Relaxed point defects in PdSeO3 (P21/m)

Each is one defect in a periodic cell, named by the atoms that it adds and removes. Nearby atoms may have rearranged, and its site needn't be the most stable one. Unless it was free, the lattice is the bulk crystal's, which may come from another functional.

One interstitial H atom (HO36Pd12Se12, charge +1), loosely relaxed in r2SCAN+rVV10:
61
Lattice="4.5493 -6.3848 -6.0755 4.5493 6.3848 -6.0755 7.0599 -6.3848 6.0719" pbc="T T T"
Pd 9.091 0.003 -12.116
Se 6.452 1.6 -8.095
O 7.448 -3.439 -7.828
O 11.337 -3.44 -7.837
O 7.467 0.252 -7.845
O 5.709 -4.788 -6.406
O 9.586 -4.788 -6.436
O 13.445 -4.788 -6.415
O 5.725 1.597 -6.435
Pd 8.41 -6.378 -6.073
Pd 8.41 -3.197 -6.075
Pd 12.281 -3.184 -6.074
Pd 4.553 0 -6.064
Pd 8.365 -0.032 -6.065
Pd 4.553 3.193 -6.064
Pd 4.542 -3.195 -6.041
O 7.216 -1.617 -5.706
O 11.126 -1.569 -5.728
O 9.373 -6.654 -4.314
O 13.212 -6.659 -4.301
O 5.492 -6.628 -4.263
O 5.499 -2.953 -4.266
O 9.377 -2.926 -4.317
O 13.215 -2.923 -4.304
O 5.479 -0.254 -4.29
O 9.363 -0.234 -4.328
O 5.483 3.441 -4.292
Se 10.383 -7.995 -4.065
Se 10.383 -1.581 -4.067
Se 6.496 -7.993 -4.034
Se 14.224 -8 -4.05
Se 6.499 -1.584 -4.036
Se 5.907 -4.785 -2.237
Se 9.715 -4.786 -2.05
Se 1.891 1.598 -1.998
Se 5.782 1.594 -2.017
Se 9.651 1.599 -1.986
O 6.811 -6.126 -1.802
O 10.702 -6.14 -1.778
O 2.91 -3.432 -1.767
O 6.809 -3.441 -1.801
O 10.696 -3.428 -1.777
O 6.792 0.248 -1.762
O 2.903 0.254 -1.753
O 10.655 -9.819 -1.734
O 10.659 0.25 -1.736
O 4.963 -4.787 -0.36
O 8.948 -4.788 -0.393
Pd 7.776 -6.379 -0.026
Pd 3.815 -3.158 0.011
Pd 7.777 -3.197 -0.026
Pd 7.733 -0.008 0.003
H 5.724 -4.783 0.293
O 10.434 -7.974 0.381
O 2.666 -1.572 0.372
O 6.577 -1.623 0.35
O 10.434 -1.602 0.381
O 4.82 -2.962 1.746
O 8.668 -6.608 1.75
O 8.673 -2.974 1.75
Se 9.674 -7.963 2.026

One interstitial H atom (HO36Pd12Se12, charge -1), loosely relaxed in r2SCAN+rVV10:
61
Lattice="4.5493 -6.3848 -6.0755 4.5493 6.3848 -6.0755 7.0599 -6.3848 6.0719" pbc="T T T"
Se 11.004 -1.64 -10.097
Se 6.455 1.602 -8.07
O 11.295 -3.446 -7.857
O 7.395 -3.435 -7.795
O 7.431 0.246 -7.788
O 5.653 -4.786 -6.379
O 9.556 -4.786 -6.432
O 13.409 -4.79 -6.429
O 5.688 1.598 -6.42
Pd 12.244 -3.177 -6.091
Pd 8.371 -6.375 -6.046
Pd 16.097 -6.402 -6.026
Pd 8.372 -3.197 -6.045
Pd 8.369 0.005 -6.012
O 11.075 -1.568 -5.765
O 7.194 -1.609 -5.673
O 9.369 -6.642 -4.319
O 13.173 -6.638 -4.307
O 9.376 -2.938 -4.322
O 13.178 -2.947 -4.311
O 5.447 -0.211 -4.279
O 9.365 -0.245 -4.275
O 5.452 3.397 -4.281
O 5.397 -6.705 -4.242
O 5.403 -2.878 -4.245
Se 10.393 -7.978 -4.092
Se 10.396 -1.597 -4.093
Se 14.179 -7.985 -4.018
Se 6.455 -1.555 -4.02
Se 6.476 -4.791 -2.68
Se 9.714 -4.789 -2.059
O 7.379 -6.145 -2.016
O 7.373 -3.434 -2.013
Se 1.834 1.604 -1.966
Se 5.725 1.596 -2.018
Se 9.624 1.596 -1.992
O 10.732 -6.145 -1.793
O 10.725 -3.428 -1.791
O 6.747 0.255 -1.779
O 10.625 -9.821 -1.731
O 2.876 -3.423 -1.71
O 2.852 0.262 -1.723
O 10.633 0.251 -1.732
O 9.016 -4.789 -0.374
O 4.942 -4.784 -0.267
Pd 7.81 -6.383 -0.066
Pd 7.81 -3.197 -0.065
Pd 11.546 -9.559 0.049
Pd 11.576 -6.376 0.012
Pd 11.576 -3.2 0.011
Pd 7.694 -0.017 -0.013
Pd 3.82 -3.19 0.063
O 6.525 -1.626 0.312
O 10.378 -7.957 0.396
H 5.673 -4.784 0.394
O 2.642 -1.578 0.401
O 10.378 -1.618 0.394
O 8.602 -6.65 1.835
O 4.817 -2.948 1.801
O 8.608 -2.934 1.833
Se 9.627 -7.98 2.058

One interstitial H atom (HO36Pd12Se12, atomic moments summing to 0.8 μB), loosely relaxed in r2SCAN+rVV10:
61
Lattice="4.5493 -6.3848 -6.0755 4.5493 6.3848 -6.0755 7.0599 -6.3848 6.0719" pbc="T T T"
Se 6.482 1.598 -8.092
O 7.409 -3.434 -7.799
O 11.308 -3.441 -7.839
O 7.46 0.243 -7.812
O 5.67 -4.787 -6.375
O 9.561 -4.786 -6.425
O 13.42 -4.789 -6.416
O 5.708 1.597 -6.443
Pd 8.386 -6.382 -6.054
Pd 8.387 -3.189 -6.053
Pd 12.261 -3.177 -6.08
Pd 16.12 -6.401 -6.034
Pd 8.386 0 -6.036
O 7.209 -1.599 -5.689
O 11.108 -1.559 -5.746
O 5.437 -6.701 -4.257
O 9.376 -6.655 -4.317
O 13.197 -6.66 -4.305
O 5.439 -2.881 -4.258
O 9.383 -2.924 -4.318
O 13.2 -2.922 -4.309
O 5.465 -0.205 -4.295
O 9.374 -0.233 -4.29
O 5.472 3.392 -4.298
Se 10.392 -7.994 -4.072
Se 10.396 -1.582 -4.074
Se 6.481 -8.035 -4.039
Se 14.202 -8.007 -4.038
Se 6.478 -1.543 -4.036
Se 6.28 -4.789 -2.598
Se 9.709 -4.786 -2.057
Se 1.851 1.604 -1.965
Se 5.747 1.597 -2.005
Se 9.628 1.596 -1.985
O 7.062 -6.156 -1.9
O 7.059 -3.42 -1.898
O 10.707 -6.139 -1.793
O 10.701 -3.429 -1.791
O 6.761 0.252 -1.761
O 10.632 -9.824 -1.726
O 2.908 -3.429 -1.737
O 2.864 0.259 -1.727
O 10.638 0.251 -1.726
O 8.979 -4.788 -0.385
O 4.965 -4.788 -0.291
Pd 11.569 -9.56 0.041
Pd 7.784 -6.369 -0.04
Pd 11.596 -6.37 0.002
Pd 3.837 -3.19 0.039
Pd 7.785 -3.207 -0.038
Pd 11.596 -3.206 0.002
Pd 7.711 -0.015 0
O 6.559 -1.633 0.334
O 10.404 -7.952 0.383
H 5.689 -4.787 0.38
O 2.659 -1.59 0.382
O 10.405 -1.623 0.385
O 8.631 -6.615 1.783
O 4.825 -2.961 1.785
O 8.637 -2.967 1.784
Se 9.651 -7.957 2.035

One interstitial H atom (HO36Pd12Se12, charge +1), loosely relaxed in HSE06:
61
Lattice="4.5493 -6.3848 -6.0755 4.5493 6.3848 -6.0755 7.0599 -6.3848 6.0719" pbc="T T T"
Pd 9.09 0.005 -12.115
Se 6.452 1.601 -8.067
O 7.44 -3.451 -7.804
O 11.332 -3.453 -7.813
O 7.456 0.264 -7.822
O 9.567 -4.789 -6.456
O 5.691 -4.787 -6.417
O 13.426 -4.789 -6.425
O 5.711 1.598 -6.45
Pd 8.412 -6.381 -6.076
Pd 8.413 -3.195 -6.077
Pd 12.284 -3.182 -6.072
Pd 4.555 0.001 -6.067
Pd 8.366 -0.028 -6.064
Pd 4.553 3.194 -6.065
Pd 4.539 -3.195 -6.04
O 7.235 -1.614 -5.69
O 11.148 -1.561 -5.709
O 9.374 -0.237 -4.355
O 9.388 -6.668 -4.34
O 13.228 -6.672 -4.32
O 5.506 -6.634 -4.282
O 5.508 -2.944 -4.284
O 9.389 -2.908 -4.341
O 13.227 -2.902 -4.322
O 5.495 -0.265 -4.316
O 5.494 3.457 -4.315
Se 6.495 -7.987 -4.06
Se 10.382 -8 -4.093
Se 14.225 -8.005 -4.08
Se 6.496 -1.59 -4.062
Se 10.38 -1.575 -4.094
Se 5.871 -4.79 -2.17
Se 9.715 -4.787 -2.026
Se 1.89 1.6 -1.963
Se 5.789 1.593 -1.99
Se 9.65 1.595 -1.954
O 6.789 -6.111 -1.791
O 10.69 -6.129 -1.759
O 6.788 -3.469 -1.79
O 10.688 -3.444 -1.758
O 10.644 -9.835 -1.712
O 2.905 -3.447 -1.746
O 2.889 0.265 -1.727
O 6.784 0.256 -1.736
O 10.645 0.257 -1.711
O 4.974 -4.787 -0.375
O 8.924 -4.788 -0.414
Pd 7.772 -6.377 -0.028
Pd 3.817 -3.16 0.012
Pd 7.773 -3.199 -0.027
Pd 7.734 -0.01 0.006
H 5.704 -4.785 0.286
O 10.453 -7.971 0.393
O 2.685 -1.576 0.388
O 6.6 -1.631 0.367
O 10.453 -1.603 0.395
O 8.685 -6.608 1.718
O 4.827 -2.954 1.721
O 8.685 -2.967 1.721
Se 9.675 -7.954 1.992

One interstitial H atom (HO36Pd12Se12, atomic moments summing to 0.7 μB), loosely relaxed in HSE06:
61
Lattice="4.5493 -6.3848 -6.0755 4.5493 6.3848 -6.0755 7.0599 -6.3848 6.0719" pbc="T T T"
Se 6.495 1.597 -8.071
O 7.399 -3.454 -7.78
O 11.301 -3.45 -7.811
O 7.467 0.256 -7.795
O 5.704 1.597 -6.467
O 5.649 -4.789 -6.39
O 9.541 -4.787 -6.444
O 13.396 -4.789 -6.424
Pd 8.39 -6.387 -6.058
Pd 8.388 -3.189 -6.056
Pd 12.26 -3.172 -6.073
Pd 16.116 -6.405 -6.033
Pd 8.388 0.008 -6.024
O 7.226 -1.6 -5.683
O 11.127 -1.551 -5.724
O 5.45 -6.705 -4.281
O 9.391 -6.667 -4.344
O 13.215 -6.682 -4.33
O 5.451 -2.87 -4.284
O 9.391 -2.907 -4.343
O 13.215 -2.895 -4.328
O 5.489 -0.209 -4.327
O 9.382 -0.239 -4.3
O 5.491 3.406 -4.327
Se 6.481 -8.027 -4.069
Se 10.391 -7.998 -4.098
Se 14.203 -8.021 -4.072
Se 10.39 -1.576 -4.096
Se 6.479 -1.545 -4.071
Se 6.302 -4.787 -2.597
Se 9.707 -4.787 -2.027
Se 5.755 1.597 -1.978
Se 9.622 1.594 -1.95
O 7.016 -6.155 -1.872
O 7.013 -3.419 -1.87
Se 1.851 1.595 -1.933
O 10.691 -6.13 -1.778
O 10.691 -3.444 -1.777
O 10.618 -9.839 -1.702
O 2.918 -3.446 -1.72
O 2.853 0.262 -1.705
O 6.751 0.26 -1.736
O 10.617 0.258 -1.7
O 8.958 -4.789 -0.401
O 4.95 -4.786 -0.261
Pd 11.567 -9.558 0.041
Pd 7.78 -6.365 -0.041
Pd 11.605 -6.365 -0.008
Pd 7.78 -3.212 -0.041
Pd 11.605 -3.211 -0.006
Pd 7.709 -0.019 0.003
Pd 3.838 -3.196 0.05
O 6.578 -1.641 0.349
O 10.427 -7.945 0.396
H 5.643 -4.786 0.417
O 2.676 -1.588 0.392
O 10.426 -1.632 0.396
O 8.649 -6.608 1.751
O 4.833 -2.95 1.774
O 8.647 -2.97 1.752
Se 9.656 -7.941 2.004

One interstitial H atom (HO36Pd12Se12, charge -1), loosely relaxed in HSE06:
61
Lattice="4.5493 -6.3848 -6.0755 4.5493 6.3848 -6.0755 7.0599 -6.3848 6.0719" pbc="T T T"
Se 6.472 1.595 -8.043
O 7.378 -3.453 -7.769
O 11.284 -3.457 -7.83
O 7.437 0.251 -7.762
O 9.533 -4.786 -6.45
O 5.626 -4.788 -6.387
O 13.383 -4.79 -6.44
O 5.686 1.597 -6.438
Pd 12.244 -3.172 -6.09
Pd 8.373 -6.378 -6.049
Pd 16.09 -6.406 -6.025
Pd 8.371 -3.197 -6.044
Pd 8.369 0.005 -5.995
O 11.09 -1.566 -5.761
O 7.208 -1.615 -5.657
O 9.389 -6.651 -4.352
O 9.392 -2.924 -4.351
O 5.398 -6.713 -4.268
O 13.187 -6.656 -4.34
O 5.399 -2.861 -4.271
O 13.189 -2.921 -4.338
O 9.377 -0.258 -4.287
O 5.47 -0.216 -4.307
O 5.472 3.412 -4.308
Se 10.394 -7.98 -4.126
Se 14.176 -7.997 -4.058
Se 10.397 -1.595 -4.124
Se 6.452 -8.011 -4.048
Se 6.451 -1.562 -4.046
Se 6.502 -4.788 -2.672
O 7.382 -6.153 -1.997
Se 9.706 -4.788 -2.03
O 7.379 -3.421 -1.996
Se 5.728 1.597 -1.99
Se 9.619 1.593 -1.958
Se 1.827 1.6 -1.93
O 10.721 -6.128 -1.776
O 10.72 -3.447 -1.776
O 6.732 0.264 -1.755
O 10.609 -9.838 -1.707
O 2.885 -3.445 -1.688
O 2.831 0.269 -1.696
O 10.611 0.257 -1.705
O 9.007 -4.788 -0.39
O 4.918 -4.786 -0.212
Pd 7.807 -6.376 -0.078
Pd 7.805 -3.201 -0.078
Pd 11.539 -9.556 0.049
Pd 11.584 -6.366 0.007
Pd 11.585 -3.209 0.006
Pd 7.69 -0.02 -0.014
Pd 3.818 -3.194 0.078
O 6.537 -1.626 0.312
O 10.401 -7.949 0.403
H 5.633 -4.785 0.444
O 2.657 -1.573 0.415
O 10.401 -1.626 0.404
O 8.614 -6.643 1.802
O 4.825 -2.933 1.788
O 8.614 -2.932 1.801
Se 9.627 -7.963 2.017
